Relaxed crystal structures

CsTi3Bi5 (P6/mmm), relaxed in PBEsol:
{"group": "P6/mmm", "cell": {"a": 5.736, "c": 9.431}, "sites": [["Cs", "1a", 0, 0, 0], ["Ti", "3g", 0.5, 0, 0.5], ["Bi", "1b", 0, 0, 0.5], ["Bi", "4h", "1/3", "2/3", 0.2427]]}
